Relaxed crystal structures

AlPS4 (P-42c), relaxed in r2SCAN+rVV10:
{"group": "P-42c", "cell": {"a": 5.627, "c": 10.002}, "sites": [["P", "2a", 0, 0, 0.25], ["Al", "2b", 0.5, 0, 0.25], ["S", "8n", 0.2246, 0.21, 0.3614]]}

AlPS4 (P42/nmc), relaxed in r2SCAN+rVV10:
{"group": "P4_2/nmc", "origin": 2, "cell": {"a": 7.325, "c": 5.635}, "sites": [["Al", "2a", 0.75, 0.25, 0.75], ["P", "2b", 0.75, 0.25, 0.25], ["S", "8g", 0.25, 0.5282, 0.5266]]}
